Relaxed structures from a DFT study of SiH3(NMe2) adsorbed on bare hexagonal La2O3(0001)

They can include metastable forms and reference structures, such as a clean host or a free molecule. Learned potentials proposed many of the starting structures, and made any amorphous part.

A slab (C2H9La36NO54Si), relaxed in r2SCAN+rVV10 with the first 45 atoms held:
103
Lattice="11.7859 0 0 -5.893 10.2069 0 0 0 31" pbc="T T F"
O 1.963 1.134 5
O 5.891 1.134 5
O 9.82 1.134 5
O -0.001 4.536 5
O 3.927 4.536 5
O 7.856 4.536 5
O -1.966 7.938 5
O 1.963 7.938 5
O 5.891 7.938 5
La -0.001 2.267 5.603
La 3.928 2.267 5.603
La 7.856 2.267 5.603
La -1.965 5.67 5.603
La 1.963 5.67 5.603
La 5.892 5.67 5.603
La -3.93 9.072 5.603
La -0.001 9.072 5.603
La 3.928 9.072 5.603
O 3.926 0 7.106
O 7.855 0 7.106
O 11.784 0 7.106
O 1.962 3.402 7.106
O 5.891 3.402 7.106
O 9.819 3.402 7.106
O -0.002 6.805 7.106
O 3.926 6.805 7.106
O 7.855 6.805 7.106
La 1.96 1.131 8.585
La 5.888 1.131 8.585
La 9.817 1.131 8.585
La -0.005 4.533 8.585
La 3.924 4.533 8.585
La 7.853 4.533 8.585
La -1.969 7.936 8.585
La 1.96 7.936 8.585
La 5.888 7.936 8.585
O -0.004 2.265 9.241
O 3.924 2.265 9.241
O 7.853 2.265 9.241
O -1.968 5.668 9.241
O 1.96 5.668 9.241
O 5.889 5.668 9.241
O -3.933 9.07 9.241
O -0.004 9.07 9.241
O 3.924 9.07 9.241
O 1.946 1.131 11.039
O 9.829 1.133 11.03
O -0.002 4.531 11.03
O 3.929 4.529 11.007
O 7.846 4.533 10.994
O -1.962 7.944 11.043
O 1.952 7.94 11.04
O 5.889 7.941 11.009
O 5.892 1.121 11.057
La -0.008 2.278 11.718
La 3.909 2.276 11.687
La 7.873 2.287 11.682
La -1.99 5.646 11.674
La 1.977 5.649 11.673
La 5.892 5.672 11.688
La -3.948 9.065 11.685
La -0.005 9.067 11.666
La 3.94 9.066 11.677
O 2.006 3.428 13.141
O 9.758 3.452 13.109
O 7.826 6.776 13.131
O 3.882 0.008 13.184
O 7.927 0.004 13.2
O 5.902 3.43 13.156
O 0.003 6.778 13.187
O 3.943 6.783 13.151
O 5.861 10.163 13.201
La 5.901 1.13 14.621
La -1.956 7.937 14.62
La 1.954 7.924 14.637
La 2.054 1.048 14.709
La 9.725 1.005 14.699
La 3.933 4.53 14.672
La 7.85 4.526 14.673
La -0.009 4.706 14.666
La 5.887 7.933 14.713
O -0.042 2.375 15.137
O 3.97 2.243 15.23
O 7.84 2.243 15.247
O -3.885 9.008 15.236
O -0.001 9.078 15.227
O -1.997 5.705 15.259
O 1.986 5.692 15.28
O 5.888 5.665 15.288
O 3.875 8.999 15.29
H 0.05 0.558 16.533
Si 0.01 2.154 16.815
H -0.005 3.705 17.066
H 10.375 1.992 17.352
N 1.636 1.995 17.484
H 2.029 4.066 17.489
H 3.453 3.016 17.696
H 3.209 0.622 17.786
H -4.313 10.118 17.756
C 2.396 3.149 17.952
C 2.16 0.773 18.081
H 2.322 3.263 19.042
H 2.138 0.825 19.177

A slab (C2H9La36NO54Si), relaxed in r2SCAN+rVV10 with the first 45 atoms held:
103
Lattice="11.7859 0 0 -5.893 10.2069 0 0 0 31" pbc="T T F"
O 1.963 1.134 5
O 5.891 1.134 5
O 9.82 1.134 5
O -0.001 4.536 5
O 3.927 4.536 5
O 7.856 4.536 5
O -1.966 7.938 5
O 1.963 7.938 5
O 5.891 7.938 5
La -0.001 2.267 5.603
La 3.928 2.267 5.603
La 7.856 2.267 5.603
La -1.965 5.67 5.603
La 1.963 5.67 5.603
La 5.892 5.67 5.603
La -3.93 9.072 5.603
La -0.001 9.072 5.603
La 3.928 9.072 5.603
O 3.926 0 7.106
O 7.855 0 7.106
O 11.784 0 7.106
O 1.962 3.402 7.106
O 5.891 3.402 7.106
O 9.819 3.402 7.106
O -0.002 6.805 7.106
O 3.926 6.805 7.106
O 7.855 6.805 7.106
La 1.96 1.131 8.585
La 5.888 1.131 8.585
La 9.817 1.131 8.585
La -0.005 4.533 8.585
La 3.924 4.533 8.585
La 7.853 4.533 8.585
La -1.969 7.936 8.585
La 1.96 7.936 8.585
La 5.888 7.936 8.585
O -0.004 2.265 9.241
O 3.924 2.265 9.241
O 7.853 2.265 9.241
O -1.968 5.668 9.241
O 1.96 5.668 9.241
O 5.889 5.668 9.241
O -3.933 9.07 9.241
O -0.004 9.07 9.241
O 3.924 9.07 9.241
O 1.958 1.132 11.037
O 5.881 1.126 11.03
O 9.826 1.129 11.02
O -0.015 4.526 11.012
O 3.937 4.526 11.029
O 7.854 4.543 11.021
O -1.969 7.936 11.039
O 5.888 7.936 11.027
O 1.956 7.952 11.03
La -0.009 2.274 11.681
La 3.927 2.265 11.689
La 7.855 2.267 11.697
La -1.962 5.658 11.68
La 1.954 5.665 11.678
La 5.89 5.665 11.677
La -3.935 9.07 11.675
La -0.004 9.073 11.69
La 3.922 9.074 11.678
O 1.955 3.443 13.129
O 0.027 6.761 13.126
O 7.883 0.049 13.185
O 5.945 3.399 13.186
O 9.787 3.382 13.16
O 3.901 6.796 13.157
O 7.837 6.797 13.181
O -2.001 10.194 13.164
O 5.872 10.19 13.181
La 1.962 1.116 14.639
La 3.912 4.546 14.647
La -1.989 7.939 14.634
La 1.968 7.917 14.645
La 5.841 1.101 14.725
La 9.889 1.088 14.669
La 0.006 4.542 14.66
La 7.846 4.618 14.666
La 5.886 7.939 14.671
O 0.026 2.269 15.21
O 3.889 2.277 15.209
O -1.955 5.689 15.217
O -0.018 9.026 15.185
O 1.962 5.669 15.281
O 5.866 5.684 15.256
O 3.923 9.048 15.265
O -3.937 9.069 15.276
O 7.883 2.284 15.404
H 9.332 1.591 17.096
H 7.923 3.892 17.094
Si 7.993 2.353 17.182
N 6.441 1.389 17.33
H 1.588 9.762 17.494
H 5.229 3.094 17.616
C 6.712 0.123 18.026
H 4.5 1.573 18.138
C 5.437 2.136 18.097
H -0.086 9.718 18.064
H 8.139 2.444 18.708
H 7.066 0.299 19.051
H 5.778 2.33 19.124
